Relaxed crystal structures

Mo2SeS3 (P-6m2), relaxed in r2SCAN+rVV10:
{"group": "P-6m2", "cell": {"a": 3.204, "c": 25.206}, "sites": [["Mo", "1a", 0, 0, 0], ["Mo", "2h", "1/3", "2/3", 0.2544], ["Mo", "1b", 0, 0, 0.5], ["Se", "2h", "1/3", "2/3", 0.0672], ["S", "2g", 0, 0, 0.193], ["S", "2g", 0, 0, 0.3157], ["S", "2h", "1/3", "2/3", 0.4387]]}
